Relaxed structures from a DFT study of Ge on Cu's site at the top of the slip by 1/6[11-2] on (111) in Cu (Fm-3m)

They can include metastable forms and reference structures, such as a clean host or a free molecule. Learned potentials proposed many of the starting structures, and made any amorphous part.

A guest at one site (Cu131Ge), relaxed in r2SCAN with the slip held:
132
Lattice="7.5852 -4.3793 0 0 8.7586 0 -0.5942 -0.343 22.775" pbc="T T T"
Cu 6.321 -3.65 0.993
Cu 2.529 -1.46 0.992
Cu 5.057 -1.46 0.993
Cu 1.263 0.729 0.99
Cu 3.793 0.729 0.989
Cu 6.322 0.729 0.993
Cu 0 2.92 0.992
Cu 2.528 2.92 0.989
Cu 5.057 2.92 0.992
Cu 1.264 5.11 0.993
Cu 3.792 5.11 0.993
Cu -0.001 7.299 0.993
Cu 2.528 1.46 3.047
Cu 5.057 -2.92 3.055
Cu 1.264 -0.73 3.053
Cu 3.793 -0.729 3.054
Cu 6.322 -0.73 3.056
Cu 0 1.459 3.053
Cu 5.057 1.459 3.052
Cu 1.265 3.65 3.054
Cu 3.792 3.65 3.052
Cu 6.32 3.649 3.056
Cu 0 5.839 3.055
Cu 2.528 5.84 3.056
Cu 3.795 -2.189 5.118
Cu 6.321 -2.192 5.117
Cu -0.002 -0.001 5.116
Cu 2.528 0 5.114
Cu 5.06 -0.002 5.117
Cu 1.264 2.189 5.114
Cu 3.793 2.19 5.113
Cu 6.321 2.188 5.118
Cu 0.002 4.381 5.118
Cu 2.529 4.383 5.117
Cu 5.055 4.38 5.118
Cu 1.262 6.57 5.117
Cu 6.318 -3.649 7.182
Cu 2.528 -1.471 7.176
Cu 5.057 -1.462 7.185
Cu 1.253 0.723 7.171
Cu 3.805 0.725 7.168
Cu 6.324 0.729 7.185
Cu -0.01 2.925 7.176
Cu 2.53 2.932 7.168
Cu 5.066 2.925 7.179
Cu 1.263 5.111 7.185
Cu 3.794 5.112 7.185
Cu -0.002 7.296 7.182
Cu 5.057 -2.916 9.259
Cu 1.251 -0.749 9.258
Cu 3.8 -0.743 9.257
Cu 6.321 -0.728 9.259
Cu -0.023 1.457 9.258
Ge 2.524 1.457 9.257
Cu 5.078 1.464 9.262
Cu 1.256 3.663 9.257
Cu 3.807 3.666 9.262
Cu 6.322 3.65 9.258
Cu 0.003 5.837 9.259
Cu 2.53 5.838 9.259
Cu 4.461 -1.802 11.39
Cu 6.984 -1.804 11.39
Cu 0.651 0.376 11.406
Cu 3.203 0.384 11.4
Cu 5.734 0.385 11.394
Cu 1.934 2.582 11.4
Cu 4.484 2.589 11.41
Cu 6.991 2.574 11.385
Cu 0.67 4.765 11.39
Cu 3.2 4.773 11.394
Cu 5.724 4.767 11.385
Cu 1.93 6.95 11.39
Cu 6.989 -3.26 13.457
Cu 3.197 -1.075 13.454
Cu 5.724 -1.072 13.456
Cu 1.934 1.117 13.46
Cu 4.463 1.117 13.459
Cu 6.992 1.118 13.457
Cu 0.667 3.306 13.454
Cu 3.199 3.307 13.459
Cu 5.731 3.309 13.463
Cu 1.934 5.493 13.456
Cu 4.465 5.496 13.457
Cu 0.671 7.682 13.457
Cu 5.727 -2.532 15.518
Cu 1.934 -0.344 15.52
Cu 4.461 -0.343 15.518
Cu 6.991 -0.343 15.516
Cu 0.67 1.847 15.52
Cu 3.199 1.847 15.523
Cu 5.727 1.846 15.52
Cu 1.933 4.035 15.518
Cu 4.462 4.036 15.52
Cu 6.993 4.037 15.519
Cu 0.671 6.226 15.518
Cu 3.199 6.225 15.516
Cu 4.462 -1.803 17.579
Cu 6.991 -1.802 17.58
Cu 0.67 0.387 17.583
Cu 3.199 0.386 17.582
Cu 5.726 0.386 17.58
Cu 1.934 2.577 17.582
Cu 4.463 2.577 17.582
Cu 6.991 2.577 17.58
Cu 0.67 4.766 17.579
Cu 3.198 4.766 17.58
Cu 5.728 4.766 17.58
Cu 1.935 6.955 17.58
Cu 6.991 -3.263 19.643
Cu 3.199 -1.073 19.643
Cu 5.727 -1.073 19.642
Cu 1.935 1.117 19.643
Cu 4.463 1.117 19.643
Cu 6.991 1.117 19.642
Cu 0.67 3.307 19.643
Cu 3.199 3.307 19.643
Cu 5.727 3.306 19.643
Cu 1.934 5.496 19.642
Cu 4.462 5.496 19.642
Cu 0.67 7.685 19.643
Cu 5.727 -2.533 21.705
Cu 1.934 -0.343 21.704
Cu 4.463 -0.343 21.704
Cu 6.991 -0.343 21.705
Cu 0.67 1.846 21.704
Cu 3.199 1.847 21.704
Cu 5.727 1.847 21.705
Cu 1.934 4.037 21.704
Cu 4.463 4.036 21.705
Cu 6.99 4.036 21.705
Cu 0.67 6.226 21.705
Cu 3.198 6.226 21.705

A guest at one site (Cu131Ge), relaxed in r2SCAN with the slip held:
132
Lattice="7.5852 -4.3793 0 0 8.7586 0 -0.5942 -0.343 22.775" pbc="T T T"
Cu 6.321 -3.65 0.987
Cu 2.529 -1.46 0.987
Cu 5.058 -1.461 0.99
Cu 1.264 0.73 0.98
Cu 3.793 0.729 0.987
Cu 6.321 0.73 0.989
Cu 0 2.92 0.987
Cu 2.528 2.92 0.987
Cu 5.056 2.919 0.991
Cu 1.264 5.111 0.99
Cu 3.793 5.109 0.989
Cu -0.001 7.299 0.987
Cu 1.264 -0.73 3.047
Cu 0 1.46 3.047
Cu 2.528 1.46 3.046
Cu 5.057 -2.922 3.052
Cu 3.795 -0.731 3.05
Cu 6.322 -0.729 3.052
Cu 5.057 1.458 3.052
Cu 6.319 3.648 3.05
Cu 1.264 3.653 3.05
Cu 3.791 3.651 3.052
Cu -0.002 5.84 3.052
Cu 2.53 5.84 3.052
Cu 3.794 -2.192 5.12
Cu 6.312 -2.184 5.11
Cu -0.01 -0.006 5.103
Cu 2.539 -0.006 5.103
Cu 5.059 0 5.12
Cu 1.264 2.202 5.103
Cu 3.802 2.195 5.11
Cu 6.32 2.188 5.119
Cu -0.001 4.381 5.12
Cu 2.529 4.381 5.12
Cu 5.055 4.379 5.119
Cu 1.264 6.558 5.11
Cu 6.301 -3.649 7.192
Cu 2.538 -1.477 7.193
Cu 5.057 -1.46 7.193
Ge 1.266 0.731 7.197
Cu 3.812 0.73 7.193
Cu 6.321 0.73 7.192
Cu -0.01 2.937 7.193
Cu 2.538 2.937 7.193
Cu 5.057 2.919 7.191
Cu 1.264 5.109 7.193
Cu 3.793 5.109 7.192
Cu -0.01 7.281 7.192
Cu 5.054 -2.918 9.267
Cu 1.262 -0.743 9.285
Cu 3.802 -0.734 9.277
Cu 6.32 -0.728 9.267
Cu -0.012 1.465 9.285
Cu 2.54 1.466 9.286
Cu 5.059 1.46 9.266
Cu 6.311 3.643 9.274
Cu 1.265 3.659 9.277
Cu 3.794 3.651 9.266
Cu 0 5.836 9.267
Cu 2.53 5.837 9.267
Cu 4.463 -1.805 11.393
Cu 6.989 -1.8 11.392
Cu 0.671 0.388 11.397
Cu 3.199 0.385 11.395
Cu 5.727 0.388 11.389
Cu 1.933 2.577 11.395
Cu 4.461 2.576 11.389
Cu 6.992 2.576 11.388
Cu 0.669 4.768 11.393
Cu 3.199 4.765 11.389
Cu 5.727 4.767 11.388
Cu 1.936 6.953 11.392
Cu 6.99 -3.262 13.456
Cu 3.198 -1.074 13.456
Cu 5.726 -1.072 13.454
Cu 1.935 1.117 13.461
Cu 4.462 1.117 13.455
Cu 6.991 1.118 13.454
Cu 0.669 3.307 13.456
Cu 3.198 3.306 13.455
Cu 5.727 3.307 13.451
Cu 1.935 5.495 13.454
Cu 4.463 5.495 13.454
Cu 0.67 7.685 13.456
Cu 5.726 -2.532 15.515
Cu 1.934 -0.344 15.517
Cu 4.462 -0.343 15.516
Cu 6.991 -0.343 15.515
Cu 0.67 1.847 15.517
Cu 3.199 1.847 15.517
Cu 5.727 1.847 15.515
Cu 1.934 4.036 15.516
Cu 4.463 4.036 15.515
Cu 6.991 4.036 15.516
Cu 0.67 6.225 15.515
Cu 3.198 6.225 15.515
Cu 4.463 -1.803 17.577
Cu 6.991 -1.803 17.578
Cu 0.67 0.387 17.578
Cu 3.199 0.387 17.578
Cu 5.727 0.387 17.577
Cu 1.935 2.577 17.578
Cu 4.463 2.577 17.578
Cu 6.991 2.576 17.577
Cu 0.67 4.766 17.577
Cu 3.198 4.766 17.577
Cu 5.727 4.766 17.577
Cu 1.934 6.955 17.578
Cu 6.991 -3.263 19.638
Cu 3.199 -1.073 19.639
Cu 5.727 -1.073 19.639
Cu 1.935 1.117 19.639
Cu 4.463 1.117 19.639
Cu 6.991 1.117 19.64
Cu 0.67 3.307 19.639
Cu 3.198 3.307 19.639
Cu 5.726 3.306 19.639
Cu 1.934 5.496 19.639
Cu 4.462 5.496 19.64
Cu 0.67 7.685 19.638
Cu 5.727 -2.533 21.701
Cu 1.935 -0.344 21.699
Cu 4.463 -0.344 21.702
Cu 6.991 -0.343 21.702
Cu 0.67 1.848 21.699
Cu 3.198 1.847 21.701
Cu 5.726 1.847 21.702
Cu 1.934 4.037 21.702
Cu 4.462 4.035 21.702
Cu 6.99 4.036 21.699
Cu 0.67 6.226 21.701
Cu 3.199 6.226 21.702

A guest at one site (Cu131Ge), relaxed in r2SCAN with the slip held:
132
Lattice="7.5852 -4.3793 0 0 8.7586 0 -0.5942 -0.343 22.775" pbc="T T T"
Cu 6.321 -3.649 0.981
Cu 2.531 -1.461 0.985
Cu 5.058 -1.458 0.987
Cu 1.264 0.73 0.98
Cu 3.793 0.728 0.986
Cu 6.319 0.731 0.986
Cu 0 2.923 0.985
Cu 2.527 2.921 0.986
Cu 5.054 2.918 0.985
Cu 1.266 5.11 0.987
Cu 3.792 5.107 0.986
Cu 0 7.299 0.981
Cu 5.048 -2.914 3.044
Cu 1.275 -0.736 3.036
Cu 0 1.472 3.036
Cu 2.537 1.465 3.044
Cu 6.31 3.643 3.036
Cu 0 5.828 3.044
Cu 3.795 -0.73 3.054
Cu 6.32 -0.728 3.054
Cu 5.056 1.458 3.054
Cu 3.791 3.649 3.054
Cu 1.265 3.651 3.054
Cu 2.53 5.837 3.054
Cu 3.793 -2.19 5.127
Cu 6.311 -2.172 5.128
Ge 0 0 5.129
Cu 2.548 0 5.128
Cu 5.056 0 5.128
Cu 1.274 2.207 5.128
Cu 3.792 2.19 5.128
Cu 6.311 2.172 5.127
Cu 0 4.38 5.127
Cu 2.528 4.379 5.128
Cu 5.037 4.379 5.127
Cu 1.274 6.552 5.128
Cu 6.31 -3.643 7.218
Cu 2.538 -1.465 7.21
Cu 5.056 -1.458 7.2
Cu 1.275 0.736 7.218
Cu 3.794 0.73 7.2
Cu 6.32 0.728 7.2
Cu 0 2.93 7.21
Cu 2.529 2.921 7.2
Cu 5.048 2.914 7.209
Cu 1.265 5.107 7.2
Cu 3.79 5.109 7.2
Cu 0 7.286 7.218
Cu 5.054 -2.918 9.271
Cu 1.264 -0.73 9.274
Cu 3.793 -0.728 9.269
Cu 6.319 -0.731 9.268
Cu 0 1.46 9.274
Cu 2.531 1.461 9.271
Cu 5.058 1.458 9.268
Cu 1.267 3.649 9.269
Cu 6.321 3.649 9.275
Cu 3.792 3.651 9.268
Cu 0 5.836 9.271
Cu 2.527 5.838 9.268
Cu 4.462 -1.802 11.388
Cu 6.99 -1.802 11.389
Cu 0.671 0.387 11.395
Cu 3.198 0.387 11.39
Cu 5.727 0.387 11.388
Cu 1.934 2.576 11.39
Cu 4.463 2.577 11.386
Cu 6.992 2.576 11.391
Cu 0.67 4.765 11.388
Cu 3.199 4.766 11.388
Cu 5.726 4.767 11.391
Cu 1.934 6.955 11.389
Cu 6.991 -3.262 13.454
Cu 3.198 -1.073 13.451
Cu 5.726 -1.073 13.451
Cu 1.935 1.117 13.453
Cu 4.463 1.117 13.45
Cu 6.991 1.116 13.452
Cu 0.669 3.306 13.451
Cu 3.199 3.306 13.45
Cu 5.727 3.306 13.453
Cu 1.934 5.496 13.451
Cu 4.462 5.497 13.452
Cu 0.67 7.685 13.454
Cu 5.727 -2.532 15.513
Cu 1.935 -0.343 15.513
Cu 4.462 -0.343 15.512
Cu 6.991 -0.343 15.513
Cu 0.67 1.847 15.513
Cu 3.199 1.847 15.513
Cu 5.727 1.846 15.513
Cu 1.934 4.036 15.512
Cu 4.462 4.036 15.513
Cu 6.991 4.036 15.513
Cu 0.67 6.226 15.513
Cu 3.198 6.226 15.513
Cu 4.463 -1.803 17.574
Cu 6.991 -1.802 17.573
Cu 0.67 0.387 17.574
Cu 3.198 0.387 17.574
Cu 5.726 0.387 17.575
Cu 1.934 2.577 17.574
Cu 4.462 2.576 17.574
Cu 6.991 2.576 17.573
Cu 0.67 4.766 17.574
Cu 3.198 4.766 17.575
Cu 5.727 4.766 17.573
Cu 1.935 6.956 17.573
Cu 6.991 -3.262 19.633
Cu 3.199 -1.074 19.637
Cu 5.727 -1.072 19.637
Cu 1.934 1.117 19.635
Cu 4.462 1.117 19.637
Cu 6.991 1.117 19.635
Cu 0.67 3.307 19.637
Cu 3.198 3.306 19.637
Cu 5.726 3.306 19.634
Cu 1.935 5.496 19.637
Cu 4.463 5.496 19.635
Cu 0.671 7.685 19.633
Cu 5.727 -2.532 21.697
Cu 1.934 -0.344 21.696
Cu 4.463 -0.343 21.698
Cu 6.991 -0.341 21.7
Cu 0.67 1.847 21.696
Cu 3.197 1.846 21.7
Cu 5.726 1.847 21.696
Cu 1.934 4.036 21.698
Cu 4.462 4.036 21.696
Cu 6.991 4.036 21.69
Cu 0.671 6.226 21.697
Cu 3.2 6.225 21.7

A guest at one site (Cu131Ge), relaxed in r2SCAN with the slip held:
132
Lattice="7.5852 -4.3793 0 0 8.7586 0 -0.5942 -0.343 22.775" pbc="T T T"
Cu 6.301 -3.649 0.997
Cu 2.538 -1.477 0.997
Cu 5.057 -1.46 0.997
Ge 1.264 0.73 0.997
Cu 3.813 0.73 0.997
Cu 6.321 0.73 0.997
Cu -0.01 2.937 0.997
Cu 2.538 2.937 0.997
Cu 5.057 2.92 0.997
Cu 1.264 5.109 0.997
Cu 3.793 5.109 0.997
Cu -0.01 7.282 0.997
Cu 5.055 -2.92 3.071
Cu 1.264 -0.742 3.088
Cu 3.802 -0.735 3.08
Cu 6.32 -0.728 3.07
Cu -0.011 1.466 3.088
Cu 2.539 1.466 3.088
Cu 5.059 1.46 3.071
Cu 6.312 3.644 3.08
Cu 1.264 3.66 3.08
Cu 3.794 3.651 3.071
Cu -0.001 5.837 3.071
Cu 2.529 5.837 3.07
Cu 3.791 -2.191 5.137
Cu 6.318 -2.188 5.14
Cu 0 0 5.144
Cu 2.529 0 5.143
Cu 5.057 0.002 5.138
Cu 1.264 2.19 5.143
Cu 3.795 2.191 5.14
Cu 6.322 2.188 5.138
Cu -0.002 4.379 5.137
Cu 2.53 4.378 5.138
Cu 5.056 4.381 5.138
Cu 1.264 6.566 5.14
Cu 6.321 -3.649 7.202
Cu 2.528 -1.46 7.202
Cu 5.055 -1.459 7.199
Cu 1.265 0.73 7.209
Cu 3.793 0.731 7.202
Cu 6.321 0.73 7.2
Cu -0.001 2.919 7.202
Cu 2.529 2.92 7.202
Cu 5.058 2.92 7.198
Cu 1.264 5.108 7.199
Cu 3.793 5.109 7.2
Cu 0 7.298 7.202
Cu 5.056 -2.919 9.263
Cu 1.264 -0.731 9.266
Cu 3.792 -0.73 9.264
Cu 6.32 -0.73 9.263
Cu -0.001 1.46 9.266
Cu 2.53 1.461 9.266
Cu 5.057 1.461 9.263
Cu 1.264 3.649 9.264
Cu 3.794 3.649 9.263
Cu 6.321 3.649 9.264
Cu 0 5.838 9.263
Cu 2.528 5.839 9.263
Cu 4.463 -1.803 11.382
Cu 6.991 -1.802 11.382
Cu 0.67 0.387 11.382
Cu 3.199 0.387 11.382
Cu 5.726 0.387 11.381
Cu 1.934 2.577 11.382
Cu 4.462 2.576 11.382
Cu 6.991 2.576 11.382
Cu 0.67 4.766 11.382
Cu 3.198 4.766 11.381
Cu 5.726 4.766 11.382
Cu 1.935 6.955 11.382
Cu 6.991 -3.263 13.444
Cu 3.199 -1.073 13.444
Cu 5.727 -1.073 13.445
Cu 1.935 1.117 13.444
Cu 4.463 1.117 13.444
Cu 6.991 1.117 13.445
Cu 0.67 3.307 13.444
Cu 3.198 3.306 13.444
Cu 5.726 3.306 13.444
Cu 1.934 5.496 13.445
Cu 4.463 5.496 13.445
Cu 0.67 7.686 13.444
Cu 5.727 -2.533 15.505
Cu 1.935 -0.344 15.503
Cu 4.463 -0.344 15.506
Cu 6.991 -0.343 15.506
Cu 0.67 1.848 15.503
Cu 3.198 1.847 15.505
Cu 5.726 1.847 15.506
Cu 1.934 4.037 15.506
Cu 4.462 4.035 15.506
Cu 6.99 4.036 15.503
Cu 0.67 6.226 15.505
Cu 3.199 6.226 15.506
Cu 4.464 -1.804 17.569
Cu 6.992 -1.802 17.566
Cu 0.67 0.387 17.559
Cu 3.199 0.386 17.566
Cu 5.727 0.387 17.568
Cu 1.934 2.577 17.566
Cu 4.461 2.576 17.569
Cu 6.99 2.577 17.566
Cu 0.67 4.768 17.569
Cu 3.198 4.766 17.568
Cu 5.727 4.765 17.566
Cu 1.935 6.956 17.566
Cu 6.991 -3.263 19.625
Cu 3.201 -1.075 19.629
Cu 5.728 -1.072 19.631
Cu 1.934 1.117 19.625
Cu 4.463 1.115 19.631
Cu 6.989 1.118 19.631
Cu 0.67 3.31 19.629
Cu 3.197 3.308 19.631
Cu 5.724 3.305 19.629
Cu 1.936 5.497 19.631
Cu 4.462 5.494 19.631
Cu 0.67 7.686 19.625
Cu 5.718 -2.527 21.689
Cu 1.945 -0.349 21.681
Cu 4.465 -0.343 21.698
Cu 6.99 -0.341 21.698
Cu 5.726 1.845 21.698
Cu 0.67 1.859 21.681
Cu 3.207 1.852 21.689
Cu 1.935 4.038 21.698
Cu 4.461 4.036 21.698
Cu 6.98 4.03 21.681
Cu 0.67 6.215 21.689
Cu 3.2 6.224 21.698

A guest at one site (Cu131Ge), relaxed in r2SCAN with the slip held:
132
Lattice="7.5852 -4.3793 0 0 8.7586 0 -0.5942 -0.343 22.775" pbc="T T T"
Cu 6.322 -3.648 1.005
Cu 2.527 -1.461 1.005
Cu 5.058 -1.462 1.005
Cu 1.255 0.725 1.015
Cu 3.793 0.718 1.023
Cu 6.33 0.725 1.015
Cu -0.002 2.919 1.005
Cu 2.518 2.926 1.023
Cu 5.067 2.926 1.023
Cu 1.263 5.111 1.005
Cu 3.793 5.12 1.015
Cu 0.002 7.299 1.005
Cu 5.059 -2.92 3.073
Cu 1.266 -0.731 3.073
Cu 3.792 -0.733 3.074
Cu 6.319 -0.731 3.072
Cu 0 1.462 3.073
Cu 2.529 1.46 3.079
Cu 5.057 1.46 3.078
Cu 3.793 3.649 3.078
Cu 1.261 3.651 3.074
Cu 6.324 3.651 3.075
Cu 0 5.841 3.073
Cu 2.526 5.838 3.072
Cu 3.793 -2.191 5.134
Cu 6.321 -2.19 5.136
Cu 0.001 0.001 5.134
Cu 2.529 -0.001 5.137
Cu 5.056 0 5.137
Cu 1.264 2.19 5.137
Cu 3.793 2.19 5.144
Cu 6.321 2.19 5.138
Cu -0.001 4.38 5.134
Cu 2.528 4.379 5.137
Cu 5.058 4.379 5.138
Cu 1.264 6.569 5.136
Cu 6.322 -3.65 7.196
Cu 2.529 -1.46 7.197
Cu 5.056 -1.46 7.196
Cu 1.264 0.73 7.198
Cu 3.793 0.729 7.199
Cu 6.321 0.73 7.198
Cu 0 2.92 7.197
Cu 2.528 2.92 7.199
Cu 5.058 2.92 7.199
Cu 1.264 5.109 7.196
Cu 3.793 5.109 7.198
Cu 0 7.3 7.196
Cu 5.057 -2.92 9.259
Cu 1.264 -0.73 9.26
Cu 3.793 -0.73 9.261
Cu 6.321 -0.73 9.26
Cu 0 1.46 9.26
Cu 2.528 1.459 9.26
Cu 5.057 1.46 9.26
Cu 1.264 3.65 9.261
Cu 3.793 3.65 9.26
Cu 6.322 3.65 9.26
Cu 0 5.839 9.259
Cu 2.528 5.839 9.26
Cu 4.463 -1.803 11.378
Cu 6.991 -1.803 11.379
Cu 0.669 0.386 11.378
Cu 3.198 0.387 11.378
Cu 5.727 0.387 11.378
Cu 1.934 2.577 11.378
Cu 4.463 2.577 11.378
Cu 6.991 2.576 11.378
Cu 0.67 4.766 11.378
Cu 3.198 4.767 11.378
Cu 5.727 4.766 11.378
Cu 1.934 6.956 11.379
Cu 6.991 -3.263 13.442
Cu 3.198 -1.072 13.441
Cu 5.727 -1.073 13.442
Cu 1.933 1.116 13.439
Cu 4.463 1.116 13.439
Cu 6.991 1.116 13.442
Cu 0.67 3.306 13.441
Cu 3.198 3.307 13.439
Cu 5.727 3.306 13.441
Cu 1.935 5.497 13.442
Cu 4.462 5.497 13.442
Cu 0.669 7.686 13.442
Cu 5.727 -2.533 15.503
Cu 1.933 -0.343 15.501
Cu 4.463 -0.343 15.501
Cu 6.992 -0.344 15.504
Cu 0.67 1.846 15.501
Cu 3.198 1.846 15.494
Cu 5.727 1.846 15.501
Cu 1.935 4.037 15.501
Cu 4.462 4.037 15.501
Cu 6.99 4.035 15.504
Cu 0.67 6.226 15.503
Cu 3.198 6.228 15.504
Cu 4.465 -1.802 17.566
Cu 6.991 -1.805 17.565
Cu 0.667 0.385 17.564
Cu 3.198 0.387 17.56
Cu 5.73 0.385 17.564
Cu 1.934 2.576 17.56
Cu 4.462 2.576 17.559
Cu 6.991 2.575 17.565
Cu 0.672 4.767 17.566
Cu 3.199 4.769 17.564
Cu 5.725 4.767 17.565
Cu 1.932 6.957 17.565
Cu 6.989 -3.263 19.633
Cu 3.198 -1.084 19.624
Cu 5.728 -1.075 19.633
Cu 1.924 1.111 19.616
Cu 4.473 1.11 19.615
Cu 6.993 1.117 19.633
Cu 0.661 3.312 19.624
Cu 3.198 3.319 19.615
Cu 5.736 3.312 19.624
Cu 1.933 5.498 19.633
Cu 4.464 5.498 19.633
Cu 0.669 7.684 19.633
Cu 5.727 -2.533 21.707
Cu 1.924 -0.36 21.706
Cu 4.473 -0.361 21.707
Cu 6.991 -0.343 21.707
Cu 0.65 1.847 21.706
Ge 3.198 1.847 21.707
Cu 5.747 1.847 21.707
Cu 6.991 4.036 21.707
Cu 1.924 4.054 21.707
Cu 4.472 4.054 21.707
Cu 0.67 6.226 21.707
Cu 3.198 6.226 21.707
